Relaxed structures from a DFT study of the aqueous cleavage of the Y-O bond of YF2(H2O)-OY(OH)2(H2O) (a cluster model of Y2O3) by HF; 3 further explicit waters

They can include metastable forms and fragments. Learned potentials proposed many of the starting structures.

The reactants' complex (3 F, 13 H, 8 O and 2 Y atoms, singlet), relaxed in B3LYP-D4 in a continuum of water:
26
pbc="F F F"
O 2.182 -1.297 0.36
Y 1.056 0.093 -0.952
O 0.351 1.399 0.981
O 2.734 1.835 -0.944
O -0.796 -1.207 -0.663
Y -1.537 -1.546 1.412
O 0.47 -2.754 1.525
F -2.941 -2.996 1.976
F -0.684 -0.237 2.865
F -1.944 2.278 0.086
O -3.078 0.155 0.857
O -0.461 1.73 -1.926
O 1.669 -0.479 -2.901
H 2.951 -1.787 0.035
H 0.128 0.862 1.775
H 3.523 1.726 -1.498
H 3.052 2.2 -0.102
H -0.512 1.833 0.737
H 0.795 -3.014 2.4
H -3.765 0.383 1.502
H -2.666 1.031 0.549
H -1.475 -1.093 -1.344
H -1.144 1.992 -1.238
H -0.952 1.457 -2.715
H 1.812 -0.358 -3.845
H 1.232 -2.206 1.069

The products' complex (3 F, 13 H, 8 O and 2 Y atoms, singlet), relaxed in B3LYP-D4 in a continuum of water:
26
pbc="F F F"
O -3.66 0.222 -0.705
Y -1.653 0.113 -0.01
O -1.388 1.678 1.778
O -1.496 -1.346 1.645
O -0.473 -1.183 -1.4
Y 2.155 0.233 1.439
O 0.963 -1.637 2.204
F 4.128 0.166 2.112
F 0.915 1.232 2.882
F 1.965 1.951 0.169
O 1.951 -0.999 -0.558
O -0.353 1.819 -1.063
O -0.037 0.461 -3.439
H -4.107 -0.267 -1.408
H -1.432 2.614 1.53
H -0.056 -1.573 1.993
H -1.961 -2.193 1.599
H -0.523 1.564 2.264
H 1.258 -2.492 1.854
H 2.478 -0.683 -1.307
H 0.993 -1.113 -0.913
H -0.735 -2.106 -1.527
H -0.158 1.522 -1.984
H 0.531 1.939 -0.626
H -0.179 -0.278 -2.778
H 0.874 0.356 -3.751

An intermediate (3 F, 13 H, 8 O and 2 Y atoms, singlet), relaxed in B3LYP-D4 in a continuum of water:
26
pbc="F F F"
O 0.719 -0.862 -3.133
Y -0.603 -0.125 -1.236
O -2.142 0.515 -2.533
O 1.57 -0.598 -0.218
O -1.331 0.609 0.785
Y -0.502 -0.307 2.655
O 0.511 2.035 -1.412
F 0.754 1.433 2.93
F -1.463 -0.319 4.529
F 1.205 -1.542 2.245
O 2.109 1.959 0.752
O -1.757 -2.155 1.811
O -1.206 -2.181 -0.68
H 0.601 -0.438 -3.998
H -2.72 0.852 -3.223
H 1.497 -1.093 0.635
H 1.973 0.258 0.053
H 1.678 -0.957 -3.015
H -0.064 2.812 -1.483
H 2.912 2.468 0.932
H -1.515 1.558 0.828
H 1.642 1.836 1.622
H 1.097 2.191 -0.628
H -1.57 -2.239 0.796
H -1.569 -3.022 2.199
H -1.83 -2.69 -1.214

An intermediate (3 F, 13 H, 8 O and 2 Y atoms, singlet), relaxed in B3LYP-D4 in a continuum of water:
26
pbc="F F F"
O -0.923 1.318 2.606
Y -1.307 0.995 0.481
O -2.402 -0.833 -0.573
O -2.836 2.368 0.055
O 0.134 -1.021 0.851
Y 1.273 -1.794 -1.253
O 0.341 0.026 -2.593
F -0.709 -2.623 -1.431
F 2.228 -2.457 -3.013
F 2.269 -3.17 0.008
O 1.337 0.043 2.93
O 2.449 0.138 -0.479
O 0.426 1.788 -0.633
H 0.497 0.603 2.965
H -1.822 -1.555 -0.946
H 3.206 0.427 -1.012
H -3.589 2.927 -0.155
H -3.093 -0.658 -1.229
H -0.558 -0.093 -2.932
H 1.324 -0.504 3.73
H -0.412 -1.749 1.191
H 0.716 -0.744 1.626
H 0.31 0.824 -1.985
H 1.784 0.901 -0.487
H -1.182 2.11 3.096
H 0.539 2.731 -0.816
